Relaxed crystal structures

AgAlSeS (Pna21), relaxed in r2SCAN+rVV10:
{"group": "Pna2_1", "cell": {"a": 6.804, "b": 8.141, "c": 6.539}, "sites": [["Ag", "4a", 0.1038, 0.6439, 0.99], ["Al", "4a", 0.0679, 0.1217, -0.0065], ["S", "4a", 0.0544, 0.1027, 0.3387], ["Se", "4a", 0.0955, 0.6334, 0.39]]}

AgMgSeI (Pca21), relaxed in r2SCAN+rVV10:
{"group": "Pca2_1", "cell": {"a": 7.585, "b": 8.913, "c": 7.082}, "sites": [["Ag", "4a", 0.0634, 0.6727, 0.975], ["Mg", "4a", 0.0915, 0.1033, -0.0179], ["Se", "4a", 0.1017, 0.1001, 0.3405], ["I", "4a", 0.0722, 0.6252, 0.3757]]}

AgBOS (P21), relaxed in r2SCAN+rVV10:
{"group": "P2_1", "cell": {"a": 3.986, "b": 4.447, "c": 7.1, "beta": 95.49}, "sites": [["Ag", "2a", 0.216, 0.47, 0.5596], ["B", "2a", 0.9245, 0.3698, 0.0755], ["O", "2a", 0.9773, 0.0677, 0.054], ["S", "2a", 0.6919, 0.4693, 0.2777]]}

AgAlSeS (Pna21), relaxed in r2SCAN+rVV10:
{"group": "Pna2_1", "cell": {"a": 6.65, "b": 8.184, "c": 6.63}, "sites": [["Ag", "4a", 0.0742, 0.6089, 0.02], ["Al", "4a", 0.0747, 0.1299, -0.0026], ["Se", "4a", 0.0589, 0.1133, 0.3567], ["S", "4a", 0.1006, 0.648, 0.3976]]}

AgAlSeS (P1), relaxed in r2SCAN+rVV10:
{"group": "P1", "cell": {"a": 6.71, "b": 8.154, "c": 6.593, "alpha": 90.1, "beta": 90, "gamma": 89.38}, "sites": [["Ag", "1a", 0.089, 0.626, 0.01], ["Ag", "1a", 0.966, 0.3664, 0.5456], ["Ag", "1a", 0.6322, 0.8914, 0.0215], ["Ag", "1a", 0.407, 0.1523, 0.5494], ["Al", "1a", 0.1, 0.1299, 0.0234], ["Al", "1a", 0.9555, 0.8885, 0.5242], ["Al", "1a", 0.5995, 0.373, 0.0192], ["Al", "1a", 0.4579, 0.6362, 0.5181], ["S", "1a", 0.0819, 0.1075, 0.3649], ["S", "1a", 0.9801, 0.9056, 0.8669], ["S", "1a", 0.924, 0.3536, 0.9235], ["S", "1a", 0.4235, 0.1501, 0.9276], ["Se", "1a", 0.5997, 0.394, 0.3799], ["Se", "1a", 0.4682, 0.6195, 0.8799], ["Se", "1a", 0.1185, 0.6441, 0.4112], ["Se", "1a", 0.616, 0.8831, 0.4204]]}

CaAgSCl (Pnma), relaxed in r2SCAN+rVV10:
{"group": "Pnma", "cell": {"a": 13.459, "b": 4.166, "c": 6.726}, "sites": [["Ag", "4c", 0.0455, 0.25, 0.1074], ["Ca", "4c", 0.3707, 0.25, 0.0258], ["S", "4c", 0.0351, 0.25, 0.7238], ["Cl", "4c", 0.2226, 0.25, 0.3146]]}

CaAgSF (Pcca), relaxed in r2SCAN+rVV10:
{"group": "Pcca", "cell": {"a": 5.349, "b": 9.17, "c": 5.539}, "sites": [["Ag", "4e", 0.25, 0.5, 0.1228], ["Ca", "4c", 0, 0.1427, 0.25], ["S", "4c", 0, 0.7147, 0.25], ["F", "4d", 0.25, 0, 0.0012]]}

CaAgSF (Pccm), relaxed in r2SCAN+rVV10:
{"group": "Pccm", "cell": {"a": 5.348, "b": 9.155, "c": 5.552}, "sites": [["Ag", "2c", 0, 0.5, 0], ["Ag", "2h", 0.5, 0.5, 0.25], ["Ca", "4q", 0.2498, 0.1427, 0], ["S", "4q", 0.2575, 0.7144, 0], ["F", "2e", 0, 0, 0.25], ["F", "2f", 0.5, 0, 0.25]]}

CaAgSF (Pccm), relaxed in r2SCAN:
{"group": "Pccm", "cell": {"a": 5.374, "b": 9.207, "c": 5.584}, "sites": [["Ag", "2c", 0, 0.5, 0], ["Ag", "2h", 0.5, 0.5, 0.25], ["Ca", "4q", 0.2499, 0.1422, 0], ["S", "4q", 0.2572, 0.7136, 0], ["F", "2e", 0, 0, 0.25], ["F", "2f", 0.5, 0, 0.25]]}

CaAgSF (Ibam), relaxed in r2SCAN+rVV10:
{"group": "Ibam", "cell": {"a": 5.347, "b": 18.309, "c": 5.551}, "sites": [["Ag", "4c", 0, 0, 0], ["Ag", "4b", 0.5, 0, 0.25], ["Ca", "8j", 0.2498, 0.8213, 0], ["S", "8j", 0.2572, 0.1073, 0], ["F", "8g", 0, 0.2499, 0.25]]}

CaAgSF (R-3m), relaxed in r2SCAN+rVV10:
{"group": "R-3m", "cell": {"a": 4.04, "c": 30.267}, "sites": [["Ag", "6c", 0, 0, 0.1935], ["Ca", "6c", 0, 0, 0.3837], ["S", "6c", 0, 0, 0.1024], ["F", "6c", 0, 0, 0.3085]]}
